Relaxed structures: Fm-3m LaS(100) on Pnma Nb2C(100)

6 cells of LaS(100) on 7 of Nb2C(100), with [001] along [011]; the film is strained by +4.4% and −0.5% in the plane and −0.6% along its normal. The learned potential PET-MAD placed the film on the substrate, for up to three pairs of terminations. DFT then relaxed up to 6 Å on each side of the interface, with the rest of the substrate held and the rest of the film rigid, and the same atoms of each slab alone.

The interface (42 C, 24 La, 84 Nb and 24 S atoms), relaxed in r2SCAN+rVV10:
174
Lattice="3.0879 4.9641 0 -15.4394 9.9283 0 0 0 40.32" pbc="T T F"
Nb -3.857 3.663 7.143
Nb -0.769 3.663 7.143
Nb -13.121 8.627 7.143
Nb -10.033 8.627 7.143
Nb -6.945 8.627 7.143
Nb -3.857 8.627 7.143
Nb -13.121 13.591 7.143
C -2.312 2.401 7.717
C 0.776 2.401 7.717
C -8.487 7.365 7.717
C -5.399 7.365 7.717
C -2.312 7.365 7.717
C -11.575 12.329 7.717
C -8.487 12.329 7.717
Nb -0.768 1.126 8.583
Nb -6.943 6.09 8.583
Nb -3.856 6.09 8.583
Nb -0.768 6.09 8.583
Nb -13.119 11.054 8.583
Nb -10.031 11.054 8.583
Nb -6.944 11.054 8.583
Nb -5.401 3.662 9.682
Nb -2.313 3.662 9.682
Nb 0.774 3.662 9.682
Nb -11.577 8.627 9.682
Nb -8.489 8.627 9.682
Nb -5.401 8.627 9.682
Nb -11.577 13.591 9.682
C -6.947 4.945 10.506
C -3.859 4.945 10.506
C -0.771 4.945 10.506
C 2.317 4.945 10.506
C -13.123 9.909 10.506
C -10.035 9.909 10.506
C -6.947 9.909 10.506
Nb 0.772 1.238 11.336
Nb -8.492 6.202 11.336
Nb -5.404 6.202 11.336
Nb -2.316 6.202 11.336
Nb 0.772 6.202 11.336
Nb -11.58 11.166 11.336
Nb -8.492 11.166 11.336
Nb -3.86 3.74 12.354
Nb -0.772 3.74 12.354
Nb 2.316 3.74 12.354
Nb -13.123 8.705 12.354
Nb -10.036 8.705 12.354
Nb -6.948 8.705 12.354
Nb -3.86 8.705 12.354
C -5.404 5.015 13.211
C -2.316 5.015 13.211
C 0.772 5.015 13.211
C -14.667 9.979 13.211
C -11.579 9.979 13.211
C -8.492 9.979 13.211
C -5.404 9.979 13.211
Nb -0.772 1.32 14.077
Nb -6.948 6.284 14.077
Nb -3.86 6.284 14.077
Nb -0.772 6.284 14.077
Nb -13.123 11.248 14.077
Nb -10.036 11.248 14.077
Nb -6.948 11.249 14.077
Nb -5.404 3.802 15.099
Nb -2.316 3.802 15.099
Nb 0.772 3.802 15.099
Nb -11.579 8.766 15.099
Nb -8.492 8.766 15.099
Nb -5.404 8.766 15.099
Nb -11.579 13.73 15.099
C -3.86 2.533 15.965
C -0.772 2.533 15.965
C -10.036 7.497 15.965
C -6.948 7.497 15.965
C -3.86 7.497 15.965
C -13.123 12.461 15.965
C -10.036 12.461 15.965
Nb 0.772 1.258 16.822
Nb -8.492 6.222 16.822
Nb -5.404 6.223 16.822
Nb -2.316 6.223 16.822
Nb 0.772 6.223 16.822
Nb -11.579 11.187 16.822
Nb -8.492 11.187 16.822
Nb -13.129 8.661 17.835
Nb -10.038 8.678 17.832
Nb -6.943 8.687 17.834
Nb -3.857 3.683 17.864
Nb -0.782 3.678 17.865
Nb -3.837 8.675 17.856
Nb -13.129 13.617 17.851
C -2.33 2.402 18.72
C 0.762 2.406 18.698
C -8.484 7.444 18.695
C -2.305 7.417 18.735
C -5.393 7.452 18.706
C -11.576 12.349 18.691
C -8.49 12.37 18.676
Nb -0.789 1.103 19.524
Nb -3.851 6.142 19.538
Nb -6.932 6.177 19.525
Nb -13.12 11.057 19.5
Nb -10.027 11.084 19.519
Nb -6.932 11.122 19.518
Nb -0.792 6.08 19.558
Nb 0.801 3.546 20.638
Nb -11.553 8.59 20.603
Nb -8.462 8.663 20.638
Nb -5.41 8.767 20.608
Nb -11.554 13.469 20.641
Nb -2.348 3.518 20.674
Nb -5.476 3.662 20.712
C -3.893 4.876 21.399
C -13.102 9.798 21.406
C -0.775 4.707 21.518
C 2.37 4.813 21.49
C -6.925 5.055 21.545
C -10.084 9.864 21.475
C -6.961 9.994 21.518
Nb -5.309 6.406 22.042
Nb -14.608 11.079 22.099
Nb -8.591 11.203 22.14
Nb -2.318 5.949 22.211
Nb 0.767 5.963 22.24
Nb -8.511 6.384 22.175
Nb -11.629 11.106 22.232
La -0.744 3.28 24.142
La -10.796 8.85 24.145
La -12.328 13.831 24.132
La -6.948 9.347 24.213
S -4.56 7.808 24.319
S -9.825 11.71 24.294
S -13.483 11.166 24.364
S -3.189 4.656 24.527
La -6.231 5.407 24.538
S -8.626 6.996 24.576
La -1.61 7.151 24.576
S 0.891 5.666 24.666
S -11.112 9.146 27.201
S -12.041 13.445 27.224
S -0.677 2.752 27.264
La -4.453 8.259 27.316
S -7.06 9.873 27.254
La -13.597 10.971 27.32
La -9.572 11.642 27.306
La -3.277 4.355 27.39
La 0.85 5.22 27.404
S -5.967 5.789 27.388
S -1.74 6.821 27.401
La -8.569 7.395 27.362
La -0.774 2.593 30.247
S -3.352 4.249 30.24
S 0.765 5.076 30.24
La -5.92 5.902 30.247
La -1.803 6.729 30.247
S -8.498 7.559 30.24
S -4.381 8.386 30.24
La -11.067 9.211 30.247
La -6.95 10.039 30.247
S -13.645 10.868 30.24
S -9.528 11.695 30.24
La -12.096 13.348 30.247
La -3.351 4.247 33.023
La 0.766 5.074 33.023
La -8.497 7.556 33.023
La -4.38 8.383 33.023
La -13.643 10.865 33.023
La -9.526 11.693 33.023
S -0.774 2.592 33.267
S -5.921 5.901 33.267
S -1.804 6.729 33.267
S -11.067 9.211 33.267
S -6.95 10.038 33.267
S -12.097 13.347 33.267

The strained slab of Fm-3m LaS(100) alone (24 La and 24 S atoms), relaxed in r2SCAN+rVV10:
48
Lattice="3.0879 4.9641 0 -15.4394 9.9283 0 0 0 22.4" pbc="T T F"
S -3.349 4.264 6.728
S 0.768 5.091 6.728
S -8.496 7.574 6.728
S -4.379 8.401 6.728
S -13.642 10.883 6.728
S -9.525 11.71 6.728
La -0.779 2.609 6.969
La -5.925 5.919 6.969
La -1.808 6.746 6.969
La -11.072 9.228 6.969
La -6.954 10.056 6.969
La -12.101 13.365 6.969
S -0.779 2.61 9.75
La -3.35 4.263 9.747
La 0.767 5.09 9.747
S -5.926 5.919 9.75
S -1.809 6.747 9.75
La -8.497 7.572 9.747
La -4.38 8.4 9.747
S -11.072 9.229 9.75
S -6.955 10.056 9.75
La -13.643 10.882 9.747
La -9.526 11.709 9.747
S -12.101 13.366 9.75
S -3.352 4.263 12.646
S 0.765 5.09 12.646
S -8.499 7.572 12.646
S -4.381 8.399 12.646
S -13.645 10.882 12.646
S -9.528 11.709 12.646
La -0.774 2.606 12.653
La -5.92 5.916 12.653
La -1.803 6.743 12.653
La -11.067 9.225 12.653
La -6.95 10.052 12.653
La -12.096 13.362 12.653
La -3.351 4.26 15.428
La 0.766 5.088 15.428
La -8.497 7.57 15.428
La -4.38 8.397 15.428
La -13.644 10.879 15.428
La -9.527 11.706 15.428
S -0.775 2.605 15.672
S -5.921 5.915 15.672
S -1.804 6.742 15.672
S -11.067 9.224 15.672
S -6.95 10.052 15.672
S -12.097 13.361 15.672

The interface (42 C, 24 La, 84 Nb and 24 S atoms), relaxed in r2SCAN+rVV10:
174
Lattice="3.0879 4.9641 0 -15.4394 9.9283 0 0 0 40.32" pbc="T T F"
Nb -5.401 3.639 7.138
Nb -2.313 3.639 7.138
Nb 0.775 3.639 7.138
Nb -11.576 8.603 7.138
Nb -8.489 8.603 7.138
Nb -5.401 8.603 7.138
Nb -11.576 13.567 7.138
C -6.947 4.913 7.721
C -3.859 4.913 7.721
C -0.772 4.913 7.721
C 2.316 4.913 7.721
C -13.123 9.877 7.721
C -10.035 9.877 7.721
C -6.947 9.877 7.721
Nb -8.492 6.149 8.593
Nb -5.404 6.149 8.593
Nb -2.316 6.149 8.593
Nb 0.772 6.149 8.593
Nb -14.667 11.113 8.593
Nb -11.58 11.113 8.593
Nb -8.492 11.113 8.593
Nb -3.859 3.706 9.681
Nb -0.772 3.706 9.681
Nb -13.123 8.671 9.681
Nb -10.035 8.671 9.681
Nb -6.947 8.671 9.681
Nb -3.86 8.671 9.681
Nb -13.123 13.635 9.681
C -5.405 5.025 10.478
C -2.317 5.025 10.478
C 0.771 5.025 10.478
C -14.668 9.989 10.478
C -11.581 9.989 10.478
C -8.493 9.989 10.478
C -5.405 9.989 10.478
Nb -0.772 1.32 11.337
Nb -6.948 6.284 11.337
Nb -3.86 6.284 11.337
Nb -0.772 6.284 11.337
Nb -13.124 11.248 11.337
Nb -10.036 11.248 11.337
Nb -6.948 11.248 11.337
Nb -5.404 3.802 12.36
Nb -2.316 3.802 12.36
Nb 0.772 3.802 12.36
Nb -11.579 8.766 12.36
Nb -8.492 8.766 12.36
Nb -5.404 8.766 12.36
Nb -11.579 13.73 12.36
C -3.86 2.533 13.226
C -0.772 2.533 13.226
C -10.036 7.497 13.226
C -6.948 7.497 13.226
C -3.86 7.497 13.226
C -13.123 12.461 13.226
C -10.036 12.461 13.226
Nb 0.772 1.258 14.083
Nb -8.492 6.222 14.083
Nb -5.404 6.223 14.083
Nb -2.316 6.223 14.083
Nb 0.772 6.223 14.083
Nb -11.579 11.187 14.083
Nb -8.492 11.187 14.083
Nb -3.86 3.706 15.091
Nb -0.772 3.706 15.091
Nb -13.123 8.67 15.091
Nb -10.036 8.67 15.091
Nb -6.948 8.67 15.091
Nb -3.86 8.67 15.091
Nb -13.123 13.634 15.091
C -2.316 2.431 15.948
C 0.772 2.431 15.948
C -8.492 7.395 15.948
C -5.404 7.395 15.948
C -2.316 7.395 15.948
C -11.579 12.36 15.948
C -8.492 12.36 15.948
Nb -0.772 1.162 16.814
Nb -6.948 6.126 16.814
Nb -3.86 6.126 16.814
Nb -0.772 6.126 16.814
Nb -13.123 11.09 16.814
Nb -10.036 11.09 16.814
Nb -6.948 11.09 16.814
Nb -5.386 3.661 17.84
Nb -2.307 3.679 17.848
Nb -8.489 8.597 17.845
Nb -5.392 8.601 17.838
Nb 0.769 3.673 17.863
Nb -11.592 8.592 17.861
Nb -11.604 13.557 17.875
C -6.944 4.913 18.701
C -3.856 4.939 18.718
C 2.317 4.938 18.745
C -0.763 4.973 18.718
C -13.128 9.84 18.736
C -10.043 9.83 18.719
C -6.949 9.848 18.703
Nb -8.506 6.189 19.493
Nb -5.414 6.226 19.508
Nb -2.321 6.277 19.5
Nb 0.788 6.303 19.501
Nb -8.509 11.129 19.519
Nb -14.634 11.209 19.523
Nb -11.579 11.129 19.551
Nb -3.821 3.874 20.65
Nb -0.767 3.961 20.625
Nb -13.188 8.671 20.63
Nb -10.01 8.658 20.616
Nb -6.922 8.681 20.605
Nb -3.841 8.763 20.591
Nb 2.254 3.877 20.681
C -14.699 10.045 21.41
C -5.385 9.972 21.401
C -5.457 5.078 21.46
C -2.323 5.21 21.495
C 0.795 5.248 21.523
C -11.581 9.821 21.499
C -8.447 9.927 21.472
Nb -0.688 1.643 22.063
Nb -3.957 6.407 22.136
Nb -6.902 11.221 22.111
Nb -6.994 6.334 22.219
Nb -0.795 6.534 22.174
Nb -13.101 11.103 22.192
Nb -10.04 11.066 22.231
La -6.174 4.053 24.124
La -11.581 8.376 24.134
La -7.702 9.018 24.143
La -2.341 4.552 24.197
S 0.02 2.978 24.344
S -5.229 6.931 24.272
S -8.869 6.367 24.357
La 1.486 5.506 24.514
S -14.065 9.69 24.517
S -0.9 7.158 24.58
La -12.497 12.179 24.57
S -9.954 10.764 24.662
S -6.497 4.332 27.187
S -2.445 5.057 27.244
S -7.43 8.629 27.219
La 0.15 3.424 27.325
La -8.983 6.153 27.323
La -4.959 6.827 27.297
S -11.507 7.849 27.252
S -1.371 0.954 27.372
La -3.964 2.585 27.367
La -14.11 9.436 27.387
La -9.983 10.316 27.403
S -12.581 11.912 27.39
La -1.31 1.075 30.24
S -3.888 2.731 30.233
S 0.229 3.559 30.233
La -6.456 4.384 30.24
La -2.339 5.212 30.24
S -9.035 6.041 30.233
S -4.918 6.868 30.233
La -11.603 7.694 30.24
La -7.486 8.521 30.24
S -14.181 9.35 30.233
S -10.064 10.178 30.233
La -12.632 11.831 30.24
La -3.887 2.729 33.016
La 0.23 3.556 33.016
La -9.033 6.038 33.016
La -4.916 6.866 33.016
La -14.18 9.348 33.016
La -10.063 10.175 33.016
S -1.311 1.074 33.26
S -6.457 4.383 33.26
S -2.34 5.211 33.26
S -11.604 7.693 33.26
S -7.486 8.52 33.26
S -12.633 11.83 33.26
